Relaxed point defects in SiC (F-43m)

Each is one defect in a periodic cell, named by the atoms that it adds and removes. Nearby atoms may have rearranged, and its site needn't be the most stable one. Unless it was free, the lattice is the bulk crystal's, which may come from another functional.

Pd in place of one Si atom (C36PdSi35, charge -3, atomic moments summing to 0.7 μB), relaxed in r2SCAN:
72
Lattice="0 -4.3563 8.7126 8.7126 0 4.3563 -4.3563 8.7126 0" pbc="T T T"
C -1.091 3.273 1.095
C 1.248 1.23 1.2
Si 2.179 0.012 2.16
Si 0.024 2.173 2.157
Si -2.181 4.352 2.177
Si 2.187 4.359 2.186
Si -0.002 6.537 2.185
C -1.083 1.094 3.247
C 1.093 -1.094 3.259
C 3.288 1.088 3.291
C 1.092 3.289 3.282
C -1.095 5.442 3.27
C 3.249 5.45 3.273
C 1.075 7.62 3.273
Si -0.001 0.005 4.331
Si 6.528 2.19 4.346
Si 4.366 0.003 4.369
Si -2.171 2.166 4.353
Si 2.181 2.184 4.351
Si -0.006 4.347 4.36
Si 4.342 4.38 4.359
Si -2.191 6.53 4.359
Si 2.164 6.531 4.374
C 3.266 -1.094 5.447
C 1.094 1.085 5.435
C -1.081 3.257 5.426
C 1.053 5.416 5.443
C 5.439 1.097 5.454
C 3.262 3.274 5.454
C -3.27 5.438 5.453
C 5.446 5.435 5.457
C 3.116 7.473 5.557
Si 2.173 -0.005 6.536
Si 6.54 -0.017 6.513
Si -0.007 2.166 6.53
Si 4.355 2.178 6.537
Si 2.166 4.36 6.54
Si -0.001 6.524 6.539
Si 4.333 6.535 6.522
Si -0.022 -2.186 6.551
Si -2.19 4.332 6.556
C -3.12 3.111 7.519
C 1.103 -1.094 7.619
C 5.422 -1.088 7.634
C -1.059 1.051 7.628
C 3.259 1.092 7.625
C 1.08 3.254 7.627
C 5.443 3.262 7.631
C -1.089 5.438 7.618
C 3.266 5.418 7.651
Pd 0.005 -4.35 8.715
Si 2.186 -2.184 8.719
Si 6.526 -2.178 8.711
Si 0.013 -0.02 8.712
Si 4.362 0.003 8.714
Si -2.174 2.163 8.705
Si 2.176 2.176 8.725
Si 4.35 4.345 8.736
Si -0.017 4.354 8.707
C 5.418 -3.273 9.781
C 3.283 -1.058 9.801
C 7.627 -1.072 9.771
C 1.088 1.081 9.809
C 5.445 1.078 9.777
C -1.08 3.251 9.803
C 3.259 3.255 9.821
Si 4.354 -2.165 10.891
Si 6.534 0.001 10.887
Si 4.372 2.174 10.912
Si 2.173 4.377 10.914
C 7.465 -3.118 11.87
C 5.415 -1.05 11.986

Pd in place of one Si atom (C36PdSi35, charge -1, atomic moments summing to 1.9 μB), relaxed in r2SCAN:
72
Lattice="0 -4.3563 8.7126 8.7126 0 4.3563 -4.3563 8.7126 0" pbc="T T T"
C -1.087 3.268 1.092
C 1.215 1.209 1.21
Si 2.195 0.006 2.192
Si 0.012 2.191 2.187
Si -2.176 4.357 2.178
Si 2.184 4.362 2.185
Si 0.001 6.535 2.179
C 1.095 -1.091 3.267
C -1.086 1.095 3.257
C 3.291 1.093 3.29
C 1.097 3.289 3.284
C -1.089 5.446 3.268
C 3.261 5.454 3.271
C 1.087 7.622 3.269
Si 0.002 0.009 4.34
Si 4.37 0.003 4.366
Si -2.173 2.175 4.352
Si 2.185 2.186 4.358
Si 6.525 2.195 4.351
Si 0.001 4.355 4.358
Si 4.35 4.374 4.358
Si -2.179 6.534 4.357
Si 2.163 6.525 4.366
C 3.27 -1.09 5.445
C 1.095 1.088 5.437
C -1.074 3.259 5.425
C -3.266 5.443 5.443
C 5.45 1.094 5.452
C 3.269 3.276 5.452
C 1.069 5.43 5.452
C 5.447 5.445 5.452
C 3.151 7.507 5.563
Si -0.004 -2.166 6.518
Si 4.352 -2.182 6.538
Si 2.179 -0.001 6.532
Si 6.526 -0.004 6.544
Si 0.001 2.171 6.529
Si 4.358 2.182 6.536
Si -2.171 4.346 6.522
Si 2.173 4.356 6.541
Si 4.351 6.523 6.55
C -3.15 3.146 7.508
C 1.098 -1.095 7.618
C 5.423 -1.092 7.633
C -1.068 1.065 7.621
C 3.264 1.091 7.62
C 1.082 3.26 7.624
C 5.447 3.267 7.626
C -1.098 5.44 7.618
C 3.265 5.423 7.646
Pd 0.004 -4.352 8.714
Si 2.193 -2.169 8.717
Si 6.526 -2.178 8.71
Si 0.01 -0.013 8.711
Si 4.356 0.002 8.712
Si -2.165 2.163 8.709
Si 2.177 2.176 8.714
Si 4.355 4.346 8.726
Si -0.014 4.354 8.705
C 5.419 -3.267 9.783
C 3.28 -1.063 9.806
C 7.623 -1.071 9.774
C 1.089 1.085 9.803
C 5.447 1.079 9.78
C -1.089 3.261 9.804
C 3.262 3.258 9.806
Si 4.356 -2.168 10.892
Si 6.536 0.003 10.882
Si 4.36 2.165 10.882
Si 2.163 4.361 10.88
C 7.502 -3.147 11.858
C 5.429 -1.061 11.98

Pd in place of one Si atom (C36PdSi35, charge +1, atomic moments summing to 0.6 μB), loosely relaxed in r2SCAN:
72
Lattice="0 -4.3563 8.7126 8.7126 0 4.3563 -4.3563 8.7126 0" pbc="T T T"
Pd -4.348 8.708 0.002
C -1.088 3.268 1.09
C 1.202 1.172 1.163
Si 2.22 -0.02 2.201
Si -0.012 2.197 2.198
Si -2.177 4.36 2.186
Si 0.004 6.528 2.178
C 1.095 -1.085 3.265
C -1.091 1.092 3.265
C 3.282 1.099 3.279
C 1.106 3.278 3.272
C -1.087 5.447 3.266
C 3.269 5.457 3.271
C 1.079 7.621 3.269
Si 0.005 4.357 4.347
Si 2.147 6.517 4.341
Si 0.007 0.009 4.353
Si 4.357 0.001 4.366
Si -2.173 2.188 4.357
Si 2.185 2.185 4.363
Si 6.499 2.205 4.385
Si 4.352 4.37 4.363
Si -2.169 6.538 4.356
C 3.271 -1.089 5.448
C 1.098 1.088 5.442
C -1.066 3.263 5.426
C 3.268 3.278 5.449
C -3.26 5.446 5.443
C 1.086 5.44 5.448
C 5.45 5.453 5.447
C 5.429 1.099 5.455
C 3.145 7.565 5.535
Si 0.024 -2.161 6.517
Si 4.364 -2.171 6.534
Si 2.185 0.004 6.533
Si 0.012 2.177 6.529
Si 4.346 2.189 6.543
Si -2.134 4.373 6.502
Si 2.176 4.357 6.536
Si 6.494 0.025 6.564
Si 4.37 6.523 6.555
C -3.136 3.2 7.534
C 1.099 -1.094 7.624
C 5.428 -1.086 7.643
C -1.068 1.075 7.618
C 3.264 1.094 7.627
C 1.09 3.266 7.624
C 5.446 3.27 7.626
C -1.072 5.447 7.616
C 3.262 5.442 7.633
Si 2.219 -2.16 8.689
Si 6.532 -2.172 8.714
Si 0.013 -0.006 8.716
Si 4.35 0.009 8.716
Si -2.138 2.156 8.727
Si 2.176 2.177 8.711
Si 0.006 4.355 8.707
Si 4.362 4.355 8.718
C 5.438 -3.258 9.798
C 3.279 -1.074 9.811
C 7.622 -1.081 9.794
C 1.093 1.087 9.804
C 5.455 1.092 9.8
C -1.074 3.262 9.802
C 3.266 3.269 9.804
Si 4.36 -2.168 10.895
Si 2.184 0.007 10.89
Si 6.54 0.004 10.894
Si 4.348 2.166 10.874
Si 2.148 4.334 10.874
C 7.518 -3.187 11.915
C 5.437 -1.068 11.981

In in place of one Si atom (C36InSi35, charge -1), loosely relaxed in r2SCAN:
72
Lattice="0 -4.3563 8.7126 8.7126 0 4.3563 -4.3563 8.7126 0" pbc="T T T"
In -0.001 0 -0.001
C -1.084 3.267 1.089
C 1.22 1.215 1.216
Si 2.202 0.021 2.198
Si 0.028 2.201 2.194
Si -2.176 4.358 2.176
Si 2.185 4.367 2.187
Si 0 6.537 2.179
C 1.092 -1.088 3.263
C -1.081 1.095 3.253
C 3.297 1.091 3.296
C 1.1 3.296 3.287
C -1.087 5.445 3.268
C 3.261 5.459 3.275
C 1.09 7.625 3.272
Si 0.001 0.011 4.338
Si -2.17 2.174 4.349
Si 6.518 2.204 4.336
Si 4.372 0.004 4.369
Si 2.188 2.186 4.36
Si 0.004 4.353 4.359
Si 4.347 4.376 4.357
Si -2.18 6.535 4.355
Si 2.155 6.519 4.383
C 3.27 -1.091 5.445
C 1.096 1.088 5.438
C -1.069 3.26 5.419
C -3.267 5.441 5.445
C 5.445 5.449 5.449
C 5.456 1.092 5.452
C 3.27 3.274 5.453
C 1.061 5.422 5.452
C 3.14 7.496 5.575
Si -0.021 -2.159 6.51
Si 2.18 -0.003 6.533
Si 0.003 2.17 6.528
Si 4.361 2.181 6.536
Si -2.162 4.33 6.512
Si 2.172 4.354 6.544
Si -0.007 6.527 6.539
Si 6.519 -0.019 6.555
Si 4.335 6.515 6.557
C -3.141 3.137 7.497
C 1.099 -1.101 7.62
C 5.417 -1.091 7.637
C -1.061 1.059 7.621
C 3.266 1.091 7.622
C 1.081 3.26 7.625
C 5.448 3.267 7.627
C -1.104 5.438 7.619
C 3.265 5.417 7.652
Si 2.199 -2.162 8.734
Si 6.524 -2.178 8.71
Si 0.014 -0.015 8.708
Si 4.359 0.001 8.714
Si -2.158 2.155 8.691
Si 2.177 2.177 8.717
Si 4.353 4.344 8.728
Si -0.019 4.356 8.703
C 5.411 -3.268 9.777
C 3.282 -1.056 9.805
C 7.625 -1.066 9.768
C 1.089 1.086 9.803
C 5.448 1.073 9.771
C -1.093 3.264 9.8
C 3.264 3.259 9.812
Si 4.354 -2.165 10.892
Si 6.536 0.003 10.879
Si 4.377 2.158 10.875
Si 2.154 4.378 10.872
C 7.493 -3.138 11.85
C 5.423 -1.055 11.981

In in place of one Si atom (C36InSi35, charge +1), loosely relaxed in r2SCAN:
72
Lattice="0 -4.3563 8.7126 8.7126 0 4.3563 -4.3563 8.7126 0" pbc="T T T"
C -1.088 3.278 1.088
C 1.228 1.247 1.227
Si 2.197 -0.013 2.195
Si 0.003 2.209 2.203
Si -2.182 4.359 2.18
Si 2.183 4.365 2.186
Si 0 6.527 2.18
C 1.087 -1.089 3.264
C -1.089 1.099 3.253
C 3.286 1.098 3.285
C 1.104 3.299 3.289
C -1.089 5.446 3.268
C 3.265 5.463 3.276
C 1.09 7.623 3.274
Si 0.004 0.009 4.339
Si -2.176 2.175 4.35
Si 4.365 -0.01 4.365
Si 2.181 2.181 4.361
Si 6.509 2.209 4.353
Si -0.003 4.353 4.359
Si 4.345 4.369 4.362
Si -2.178 6.529 4.355
Si 2.155 6.508 4.381
In 4.355 8.7 4.356
C 3.271 -1.09 5.445
C 1.095 1.089 5.437
C 5.445 1.096 5.446
C -1.069 3.262 5.42
C -3.264 5.443 5.446
C 5.442 5.451 5.447
C 3.268 3.275 5.451
C 1.068 5.426 5.454
C 3.147 7.513 5.571
Si 0 -2.152 6.501
Si 2.184 -0.001 6.529
Si 0.003 2.166 6.527
Si 4.356 2.179 6.537
Si -2.158 4.327 6.508
Si 2.17 4.345 6.543
Si -0.003 6.524 6.537
Si 6.511 -0.021 6.559
Si 4.337 6.503 6.558
C -3.144 3.151 7.505
C 1.102 -1.09 7.62
C 5.417 -1.087 7.64
C -1.063 1.06 7.618
C 3.268 1.094 7.622
C 1.083 3.258 7.626
C 5.445 3.271 7.625
C -1.091 5.442 7.625
C 3.265 5.42 7.649
Si 2.209 -2.156 8.714
Si 6.532 -2.182 8.708
Si 0.014 -0.01 8.708
Si 4.358 0 8.71
Si -2.158 2.142 8.692
Si 2.178 2.172 8.715
Si -0.009 4.341 8.705
Si 4.355 4.341 8.725
C 5.425 -3.26 9.788
C 3.288 -1.052 9.814
C 7.621 -1.062 9.765
C 1.091 1.089 9.804
C 5.447 1.08 9.778
C -1.091 3.261 9.797
C 3.27 3.26 9.811
Si 4.355 -2.172 10.892
Si 6.538 0 10.878
Si 4.372 2.149 10.873
Si 2.161 4.348 10.877
C 7.49 -3.106 11.844
C 5.419 -1.051 11.974

In in place of one Si atom (C36InSi35, atomic moments summing to 0.6 μB), loosely relaxed in r2SCAN:
72
Lattice="0 -4.3563 8.7126 8.7126 0 4.3563 -4.3563 8.7126 0" pbc="T T T"
C -1.087 3.275 1.088
C 1.227 1.238 1.222
Si 2.199 -0.003 2.196
Si 0.009 2.208 2.2
Si -2.181 4.36 2.178
Si 2.184 4.367 2.186
Si 0 6.531 2.18
C 1.088 -1.091 3.264
C -1.086 1.096 3.253
C 3.288 1.095 3.286
C 1.101 3.296 3.286
C -1.089 5.445 3.268
C 3.263 5.461 3.276
C 1.089 7.623 3.274
Si 0.003 0.011 4.338
Si -2.174 2.175 4.35
Si 6.51 2.21 4.348
Si 4.367 -0.002 4.366
Si 2.184 2.185 4.361
Si 0 4.354 4.36
Si 4.344 4.373 4.36
Si -2.179 6.531 4.357
Si 2.155 6.513 4.383
In 4.354 8.698 4.354
C 3.27 -1.091 5.444
C 1.095 1.088 5.436
C 5.449 1.094 5.448
C -1.069 3.26 5.419
C -3.266 5.439 5.446
C 5.442 5.449 5.447
C 3.268 3.274 5.451
C 1.065 5.424 5.454
C 3.144 7.505 5.573
Si -0.006 -2.152 6.503
Si 2.184 0.001 6.529
Si 0.004 2.17 6.527
Si 4.358 2.181 6.538
Si -2.158 4.329 6.51
Si 2.172 4.35 6.544
Si -0.005 6.528 6.538
Si 6.513 -0.02 6.557
Si 4.335 6.507 6.558
C -3.142 3.144 7.502
C 1.1 -1.093 7.619
C 5.417 -1.09 7.639
C -1.061 1.06 7.619
C 3.268 1.091 7.623
C 1.083 3.259 7.627
C 5.446 3.269 7.625
C -1.094 5.438 7.622
C 3.265 5.418 7.652
Si 2.207 -2.155 8.716
Si 6.529 -2.179 8.709
Si 0.014 -0.01 8.708
Si 4.359 0 8.712
Si -2.158 2.147 8.691
Si 2.179 2.174 8.716
Si -0.011 4.348 8.705
Si 4.354 4.342 8.727
C 5.421 -3.264 9.786
C 3.284 -1.057 9.81
C 7.623 -1.064 9.767
C 1.091 1.087 9.804
C 5.448 1.075 9.775
C -1.091 3.26 9.797
C 3.268 3.258 9.814
Si 4.356 -2.168 10.893
Si 6.537 0.003 10.879
Si 4.375 2.152 10.874
Si 2.158 4.359 10.877
C 7.493 -3.116 11.848
C 5.421 -1.053 11.978

Cr in place of one Si atom (C36CrSi35, charge -2, atomic moments summing to 2.7 μB), loosely relaxed in r2SCAN:
72
Lattice="0 -4.3563 8.7126 8.7126 0 4.3563 -4.3563 8.7126 0" pbc="T T T"
C 1.176 1.17 1.139
C -1.091 3.273 1.09
Si 2.181 0.009 2.164
Si 0.016 2.184 2.164
Si -2.178 4.356 2.178
Si 0.001 6.537 2.181
C -1.087 1.095 3.25
C 1.094 -1.092 3.26
C 3.278 1.089 3.28
C 1.092 3.279 3.275
C -1.09 5.444 3.269
C 3.256 5.446 3.271
C 1.081 7.62 3.271
Si 0 0.005 4.337
Si 6.53 2.188 4.349
Si 4.364 0.003 4.364
Si -2.173 2.174 4.353
Si 2.181 2.184 4.354
Si -0.001 4.351 4.357
Si 4.349 4.371 4.358
Si -2.182 6.534 4.357
Si 2.171 6.533 4.369
C 3.269 -1.09 5.447
C 1.091 1.088 5.436
C -1.085 3.263 5.433
C 1.071 5.428 5.444
C 5.441 1.098 5.451
C 3.265 3.273 5.45
C -3.265 5.445 5.451
C 5.45 5.437 5.451
C 3.19 7.542 5.496
Si -0.009 -2.176 6.545
Si 2.177 0.002 6.533
Si 6.537 -0.01 6.518
Si -0.003 2.172 6.531
Si 4.357 2.182 6.537
Si 2.174 4.36 6.538
Si 0.003 6.53 6.536
Si 4.347 6.533 6.524
Si -2.183 4.343 6.55
C 1.101 -1.086 7.618
C 5.434 -1.088 7.628
C -1.07 1.067 7.625
C 3.264 1.092 7.624
C -3.187 3.182 7.576
C 1.086 3.26 7.624
C 5.446 3.267 7.629
C -1.086 5.444 7.619
C 3.271 5.432 7.641
Cr 0.007 -4.35 8.713
Si 2.183 -2.178 8.715
Si 6.532 -2.177 8.71
Si 0.01 -0.01 8.711
Si 4.362 0.005 8.712
Si -2.175 2.169 8.706
Si 2.178 2.178 8.72
Si -0.007 4.357 8.708
Si 4.356 4.352 8.73
C 5.433 -3.268 9.79
C 3.281 -1.07 9.799
C 7.626 -1.078 9.781
C 1.09 1.085 9.805
C 5.449 1.086 9.786
C -1.081 3.258 9.801
C 3.263 3.26 9.816
Si 4.356 -2.169 10.89
Si 2.184 0.001 10.892
Si 6.536 0.002 10.888
Si 4.369 2.171 10.904
Si 2.173 4.371 10.906
C 7.541 -3.182 11.929
C 5.427 -1.065 11.981

Cr in place of one Si atom (C36CrSi35, charge -4), loosely relaxed in r2SCAN:
72
Lattice="0 -4.3563 8.7126 8.7126 0 4.3563 -4.3563 8.7126 0" pbc="T T T"
C 1.129 1.131 1.12
C -1.091 3.266 1.096
Si 2.171 0.026 2.168
Si 0.024 2.164 2.161
Si -2.179 4.361 2.179
Si -0.003 6.539 2.182
C 1.102 -1.086 3.27
C -1.086 1.095 3.262
C 3.284 1.09 3.283
C 1.094 3.28 3.271
C -1.092 5.446 3.27
C 3.26 5.452 3.272
C 1.08 7.621 3.27
Si 0.001 0.009 4.345
Si 6.545 2.175 4.35
Si 4.366 0.01 4.369
Si -2.172 2.175 4.356
Si 2.18 2.182 4.352
Si 0.002 4.355 4.355
Si 4.352 4.376 4.361
Si -2.181 6.536 4.361
Si 2.165 6.544 4.373
C 3.27 -1.09 5.449
C 1.092 1.089 5.44
C -1.084 3.264 5.429
C 3.267 3.274 5.449
C 1.072 5.428 5.447
C 5.448 1.095 5.454
C -3.27 5.447 5.45
C 5.446 5.452 5.455
C 3.213 7.583 5.49
Si 2.178 0.004 6.534
Si 6.549 -0.005 6.524
Si -0.004 2.171 6.529
Si 4.356 2.18 6.532
Si -2.172 4.356 6.536
Si 2.173 4.359 6.535
Si 0.002 6.53 6.536
Si 4.347 6.553 6.544
Si -0.011 -2.176 6.55
C 1.102 -1.091 7.622
C 5.436 -1.086 7.624
C -1.072 1.068 7.627
C 3.265 1.094 7.624
C -3.181 3.206 7.57
C 1.082 3.26 7.622
C 5.445 3.267 7.63
C -1.091 5.446 7.618
C 3.266 5.429 7.632
Si 2.17 -2.19 8.731
Si 6.529 -2.177 8.708
Si 0.009 -0.011 8.717
Si 4.356 0.001 8.712
Si -2.159 2.174 8.716
Si 2.174 2.178 8.718
Si -0.01 4.364 8.705
Si 4.353 4.358 8.724
C 5.431 -3.269 9.784
C 3.277 -1.074 9.804
C 7.622 -1.081 9.784
C 1.086 1.089 9.805
C 5.446 1.081 9.79
C -1.084 3.267 9.806
C 3.258 3.266 9.81
Si 4.356 -2.176 10.889
Si 2.18 0.009 10.892
Si 6.536 0.002 10.891
Si 4.355 2.171 10.884
Si 2.17 4.374 10.907
C 7.568 -3.215 11.945
C 5.436 -1.07 11.983
Cr 4.371 4.283 13.011

Cr in place of one Si atom (C36CrSi35, charge -3, atomic moments summing to 3.1 μB), loosely relaxed in r2SCAN:
72
Lattice="0 -4.3563 8.7126 8.7126 0 4.3563 -4.3563 8.7126 0" pbc="T T T"
Cr 0.003 0.009 0.004
C -1.087 3.27 1.092
C 1.178 1.172 1.178
Si 2.174 0.011 2.172
Si 0.015 2.171 2.168
Si -2.175 4.355 2.172
Si 2.184 4.359 2.184
Si 0 6.537 2.179
C 1.097 -1.092 3.272
C -1.086 1.097 3.266
C 3.287 1.086 3.284
C 1.092 3.284 3.279
C -1.088 5.443 3.267
C 3.259 5.448 3.269
C 1.085 7.619 3.268
Si 0.001 0.006 4.343
Si 6.548 2.174 4.344
Si 4.372 0.001 4.365
Si -2.174 2.175 4.359
Si 2.184 2.185 4.35
Si 0.002 4.355 4.359
Si 4.351 4.372 4.357
Si -2.181 6.534 4.357
Si 2.189 6.546 4.375
C 3.272 -1.093 5.446
C 1.095 1.089 5.438
C -1.08 3.268 5.43
C -3.265 5.444 5.439
C 1.073 5.435 5.444
C 5.448 1.093 5.452
C 3.266 3.273 5.452
C 5.447 5.441 5.453
C 3.188 7.541 5.534
Si -0.012 -2.187 6.538
Si 4.36 -2.181 6.54
Si 2.179 -0.002 6.533
Si 6.55 -0.008 6.527
Si -0.005 2.175 6.529
Si 4.361 2.181 6.533
Si -2.192 4.343 6.544
Si 2.174 4.363 6.539
Si 4.344 6.542 6.532
C -3.187 3.181 7.538
C 1.099 -1.09 7.614
C 5.43 -1.084 7.632
C -1.074 1.07 7.624
C 3.266 1.092 7.622
C 1.081 3.262 7.622
C 5.448 3.266 7.627
C -1.093 5.444 7.616
C 3.269 5.427 7.642
Si 2.169 -2.19 8.724
Si 6.53 -2.176 8.712
Si 0.007 -0.012 8.709
Si 4.358 0 8.715
Si -2.189 2.183 8.699
Si 2.177 2.179 8.715
Si 4.354 4.349 8.725
Si -0.016 4.358 8.706
C 5.425 -3.271 9.787
C 3.274 -1.072 9.8
C 7.627 -1.075 9.781
C 1.09 1.084 9.802
C 5.441 1.08 9.785
C -1.086 3.259 9.802
C 3.26 3.258 9.802
Si 4.354 -2.169 10.891
Si 6.533 0.002 10.886
Si 4.367 2.183 10.9
Si 2.182 4.37 10.898
C 7.538 -3.183 11.89
C 5.432 -1.069 11.983

Cr in place of one Si atom (C36CrSi35, charge -1, atomic moments summing to 2.3 μB), relaxed in r2SCAN:
72
Lattice="0 -4.3563 8.7126 8.7126 0 4.3563 -4.3563 8.7126 0" pbc="T T T"
Cr -4.352 8.71 0.001
C 1.169 1.131 1.128
C -1.092 3.263 1.09
Si 2.197 0.004 2.175
Si 0.01 2.171 2.169
Si -2.18 4.355 2.178
Si 0.001 6.529 2.178
C 1.097 -1.09 3.262
C -1.09 1.093 3.262
C 3.28 1.091 3.28
C 1.091 3.273 3.266
C -1.091 5.442 3.266
C 3.256 5.455 3.27
C 1.076 7.618 3.267
Si 0.001 0.003 4.345
Si 0.004 4.352 4.35
Si 4.362 0.004 4.365
Si -2.174 2.178 4.356
Si 2.183 2.184 4.353
Si 6.521 2.179 4.356
Si 4.351 4.375 4.358
Si -2.179 6.533 4.356
Si 2.163 6.539 4.365
C 3.27 -1.092 5.445
C 1.094 1.087 5.437
C -1.077 3.265 5.429
C 3.264 3.277 5.447
C -3.262 5.441 5.446
C 1.078 5.435 5.445
C 5.433 1.098 5.455
C 5.449 5.451 5.451
C 3.19 7.587 5.492
Si -0.005 -2.187 6.537
Si 4.364 -2.174 6.537
Si 2.18 -0.001 6.532
Si 6.524 0.006 6.534
Si 0 2.172 6.529
Si 4.351 2.187 6.538
Si -2.166 4.352 6.535
Si 2.173 4.36 6.538
Si 4.348 6.539 6.535
C 1.1 -1.1 7.618
C 5.433 -1.081 7.636
C -1.072 1.069 7.623
C 3.263 1.091 7.623
C -3.187 3.221 7.579
C 1.086 3.261 7.621
C 5.442 3.269 7.63
C -1.077 5.445 7.613
C 3.264 5.439 7.635
Si 2.195 -2.185 8.712
Si 6.529 -2.173 8.714
Si 0.008 -0.018 8.71
Si 4.356 0.008 8.717
Si -2.163 2.172 8.707
Si 2.176 2.176 8.715
Si -0.004 4.356 8.706
Si 4.352 4.355 8.725
C 5.432 -3.266 9.79
C 3.276 -1.074 9.801
C 7.628 -1.082 9.793
C 1.088 1.081 9.8
C 5.449 1.09 9.798
C -1.078 3.258 9.801
C 3.259 3.263 9.81
Si 4.358 -2.17 10.892
Si 2.183 0.003 10.891
Si 6.536 0.001 10.89
Si 4.362 2.179 10.897
Si 2.161 4.361 10.895
C 7.548 -3.226 11.941
C 5.434 -1.068 11.984

Cr in place of one Si atom (C72CrSi71, charge +2), relaxed in r2SCAN:
144
Lattice="-8.7126 -6.5345 6.5345 -8.7126 -6.5345 -6.5345 8.7126 -6.5345 6.5345" pbc="T T T"
Si -6.514 -6.565 -4.337
C -7.623 -7.623 -3.263
C -5.45 -5.445 -3.272
Si -10.888 -8.71 -2.176
Si -6.529 -8.719 -2.17
Si -8.713 -6.534 -2.169
Si -4.353 -6.539 -2.177
C -11.978 -9.8 -1.091
C -7.624 -9.801 -1.089
C -3.262 -9.806 -1.089
C -9.802 -7.623 -1.089
C -5.444 -7.624 -1.09
C -3.27 -5.444 -1.09
Si -10.889 -10.891 -0.001
Si -6.537 -10.891 0.001
Si -2.199 -10.871 0.032
Si -8.713 -8.714 0
Si -4.36 -8.711 0.006
Si 0 -8.702 0.001
Si -6.534 -6.534 0
Si -2.179 -6.534 0
Si -4.359 -4.358 -0.006
Si 0 -4.367 0
Si -2.198 -2.198 -0.033
Cr 0 0 0
C -11.98 -11.98 1.089
C -7.622 -11.979 1.09
C -3.273 -11.98 1.089
C 1.075 -11.995 1.073
C -9.802 -9.802 1.09
C -5.447 -9.8 1.091
C -1.09 -9.798 1.089
C -7.623 -7.623 1.089
C -3.27 -7.624 1.09
C 1.089 -7.623 1.089
C -5.444 -5.444 1.09
C -1.09 -5.445 1.089
C -3.262 -3.262 1.088
C 1.089 -3.271 1.09
C -1.074 -1.073 1.073
Si -10.889 -13.07 2.178
Si -6.537 -13.068 2.178
Si -2.199 -13.037 2.197
Si -13.068 -10.893 2.175
Si -8.717 -10.895 2.175
Si -4.367 -10.884 2.184
Si -0.033 -10.871 2.2
Si -10.897 -8.72 2.17
Si -6.538 -8.711 2.177
Si -2.185 -8.704 2.185
Si 2.175 -8.711 2.177
Si -8.713 -6.534 2.168
Si -4.354 -6.529 2.177
Si -0.001 -6.534 2.18
Si -2.176 -4.358 2.176
Si 2.184 -4.365 2.186
Si 0.032 -2.198 2.2
C -11.978 -14.159 3.269
C -7.623 -14.159 3.267
C -3.262 -14.157 3.262
C -9.802 -11.98 3.267
C -5.447 -11.979 3.269
C -1.092 -11.98 3.272
C -11.983 -9.803 3.266
C -7.624 -9.797 3.273
C -3.271 -9.8 3.269
C 1.089 -9.807 3.262
C -9.803 -7.623 3.263
C -5.451 -7.623 3.272
C -1.09 -7.624 3.267
C 3.265 -7.625 3.266
C -3.266 -5.444 3.265
C 1.089 -5.444 3.268
C -1.09 -3.262 3.262
C 3.27 -3.268 3.269
Si -6.528 -15.238 4.349
Si -10.897 -10.9 4.348
Si -8.745 -8.733 4.335
Si 4.347 -8.719 4.35
Si -6.515 -6.503 4.337
Si -4.346 -4.349 4.349
Si -10.888 -15.245 4.358
Si -8.712 -13.069 4.355
Si -4.359 -13.064 4.358
Si -6.537 -10.893 4.358
Si -2.186 -10.883 4.365
Si 2.175 -10.892 4.358
Si -4.357 -8.71 4.359
Si -0.005 -8.709 4.36
Si -2.177 -6.533 4.357
Si 2.175 -6.535 4.357
Si 0.004 -4.359 4.361
Si 4.355 -4.359 4.359
C -7.623 -16.331 5.445
C -9.802 -14.158 5.446
C -5.443 -14.159 5.444
C -7.623 -11.98 5.446
C -3.269 -11.979 5.445
C 1.089 -11.98 5.445
C -9.802 -9.807 5.445
C -5.451 -9.797 5.445
C -1.09 -9.802 5.445
C 3.266 -9.802 5.444
C -3.268 -7.624 5.445
C 1.09 -7.624 5.445
C 5.441 -7.624 5.445
C -5.44 -5.445 5.445
C -1.091 -5.445 5.445
C 3.267 -5.445 5.445
C -7.638 -7.608 5.461
Si -6.514 -17.404 6.502
Si -4.353 -15.245 6.529
Si -6.534 -13.069 6.535
Si -2.179 -13.069 6.535
Si -4.354 -10.893 6.54
Si -0.001 -10.889 6.534
Si -2.177 -8.713 6.536
Si 2.175 -8.713 6.534
Si -4.345 -6.534 6.534
Si 0 -6.534 6.535
Si 4.345 -6.535 6.534
Si -6.514 -8.733 6.567
C -5.451 -16.341 7.623
C -3.269 -14.159 7.625
C -5.444 -11.979 7.626
C -1.09 -11.98 7.624
C -3.266 -9.803 7.625
C 1.089 -9.802 7.624
C -5.441 -7.624 7.624
C -1.091 -7.625 7.624
C 3.267 -7.624 7.623
Si -4.36 -13.075 8.711
Si -2.176 -10.893 8.711
Si 2.184 -10.884 8.705
Si -4.347 -8.719 8.719
Si 0.004 -8.709 8.709
Si 4.356 -8.71 8.709
C -3.263 -11.98 9.807
C 1.089 -11.98 9.798
C -1.09 -9.807 9.806
C 3.27 -9.8 9.8
Si -2.198 -13.1 10.87
Si 0.032 -10.869 10.87
C -1.074 -11.996 11.996
